Relaxed structures: P63/mmc GaS(0001) on I41/amd CaCrO4(100)

4 cells of GaS(0001) on 1 of CaCrO4(100), with [1-100] along [001]; the film is strained by +0.9% and +0.9% in the plane and −0.3% along its normal. The learned potential PET-MAD placed the film on the substrate, for up to three pairs of terminations. DFT then relaxed up to 6 Å on each side of the interface, with the rest of the substrate held and the rest of the film rigid, and the same atoms of each slab alone.

The interface (10 Ca, 10 Cr, 24 Ga, 40 O and 24 S atoms), relaxed in r2SCAN+rVV10:
108
Lattice="6.2562 0 0 0 7.2173 0 0 0 53.76" pbc="T T F"
O 2.572 3.602 7.292
O 2.122 7.202 7.292
O 4.175 1.289 8.466
O 0.521 2.297 8.469
Cr 1.538 3.598 8.522
O 0.517 4.896 8.479
O 4.177 5.907 8.482
Cr 3.156 7.206 8.521
Ca 4.638 3.598 8.642
Ca 0.053 7.207 8.641
O 2.506 3.594 9.862
O 2.188 7.212 9.861
O 5.704 0.003 10.87
O 5.249 3.6 10.87
Ca 3.116 3.607 12.149
Ca 1.578 7.215 12.147
O 3.702 1.297 12.173
O 0.99 2.306 12.18
Cr 6.25 3.605 12.171
O 0.987 4.906 12.17
O 3.708 5.914 12.169
Cr 4.701 7.216 12.169
O 5.702 0 13.463
O 5.247 3.609 13.463
O 2.119 0 14.453
O 2.574 3.609 14.453
Ca 0 0 15.762
Cr 3.128 0 15.762
O 4.138 1.309 15.762
O 0.554 2.299 15.762
Cr 1.564 3.609 15.762
Ca 4.692 3.609 15.762
O 0.554 4.918 15.762
O 4.138 5.908 15.762
O 2.119 0 17.072
O 2.574 3.609 17.072
O 5.702 0 18.062
O 5.247 3.609 18.062
O 3.701 1.303 19.347
O 3.7 5.918 19.349
Ca 1.568 0.002 19.36
Cr 4.695 0.002 19.353
O 0.986 2.31 19.357
Ca 3.116 3.611 19.371
Cr 6.246 3.611 19.359
O 0.986 4.911 19.353
O 5.698 0.002 20.655
O 5.243 3.613 20.661
O 2.178 0.008 21.631
O 2.498 3.62 21.652
Ca 0.041 0.012 22.893
Ca 4.639 3.621 22.92
Cr 3.155 0.012 22.958
O 4.172 1.314 23.009
Cr 1.528 3.62 22.984
O 4.172 5.927 23.016
O 0.51 2.32 23.05
O 0.51 4.921 23.05
O 2.124 0.015 24.194
O 2.562 3.62 24.221
S 4.773 0.015 26.445
S 4.778 3.624 26.443
S 1.605 1.822 26.495
S 1.605 5.425 26.495
Ga 3.707 1.82 27.496
Ga 3.707 5.427 27.495
Ga 0.589 0.015 27.551
Ga 0.591 3.623 27.551
Ga 3.713 5.427 29.95
Ga 0.577 0.015 29.974
Ga 3.713 1.82 29.95
Ga 0.576 3.624 29.974
S 4.751 0.015 31.019
S 1.623 1.819 31.019
S 4.751 3.624 31.019
S 1.623 5.428 31.019
S 0.58 0.021 34.173
S 3.708 1.825 34.173
S 0.58 3.63 34.173
S 3.708 5.434 34.173
Ga 4.751 0.021 35.234
Ga 1.623 1.825 35.234
Ga 4.751 3.629 35.234
Ga 1.623 5.434 35.234
Ga 4.75 0.018 37.673
Ga 1.622 1.822 37.673
Ga 4.75 3.626 37.673
Ga 1.622 5.431 37.673
S 0.58 0.018 38.734
S 3.708 1.822 38.734
S 0.58 3.626 38.734
S 3.708 5.431 38.734
S 4.752 0.016 41.89
S 1.624 1.82 41.89
S 4.752 3.624 41.89
S 1.624 5.429 41.89
Ga 0.582 0.015 42.95
Ga 3.71 1.82 42.95
Ga 0.582 3.624 42.95
Ga 3.71 5.428 42.95
Ga 0.581 0.014 45.396
Ga 3.709 1.818 45.396
Ga 0.581 3.623 45.396
Ga 3.709 5.427 45.396
S 4.753 0.015 46.463
S 1.625 1.819 46.463
S 4.753 3.624 46.463
S 1.625 5.428 46.463

The strained slab of P63/mmc GaS(0001) alone (24 Ga and 24 S atoms), relaxed in r2SCAN+rVV10:
48
Lattice="6.2562 0 0 0 7.2173 0 0 0 33.6" pbc="T T F"
S 4.743 0.015 6.792
S 1.615 1.82 6.792
S 4.743 3.624 6.792
S 1.615 5.428 6.792
Ga 0.572 0.015 7.859
Ga 3.7 1.819 7.859
Ga 0.572 3.623 7.859
Ga 3.7 5.428 7.859
Ga 0.572 0.016 10.303
Ga 3.7 1.82 10.303
Ga 0.572 3.625 10.303
Ga 3.7 5.429 10.303
S 4.742 0.017 11.364
S 1.614 1.821 11.364
S 4.742 3.626 11.364
S 1.614 5.43 11.364
S 0.572 0.023 14.518
S 3.7 1.827 14.518
S 0.572 3.632 14.518
S 3.7 5.436 14.518
Ga 4.743 0.022 15.579
Ga 1.615 1.827 15.579
Ga 4.743 3.631 15.579
Ga 1.615 5.435 15.579
Ga 4.742 0.019 18.018
Ga 1.614 1.824 18.018
Ga 4.742 3.628 18.018
Ga 1.614 5.432 18.018
S 0.572 0.019 19.079
S 3.7 1.824 19.079
S 0.572 3.628 19.079
S 3.7 5.432 19.079
S 4.743 0.018 22.235
S 1.615 1.822 22.235
S 4.743 3.626 22.235
S 1.615 5.431 22.235
Ga 0.574 0.017 23.295
Ga 3.702 1.822 23.295
Ga 0.574 3.626 23.295
Ga 3.702 5.43 23.295
Ga 0.573 0.016 25.741
Ga 3.701 1.82 25.741
Ga 0.573 3.624 25.741
Ga 3.701 5.429 25.741
S 4.745 0.017 26.808
S 1.617 1.821 26.808
S 4.745 3.626 26.808
S 1.617 5.43 26.808
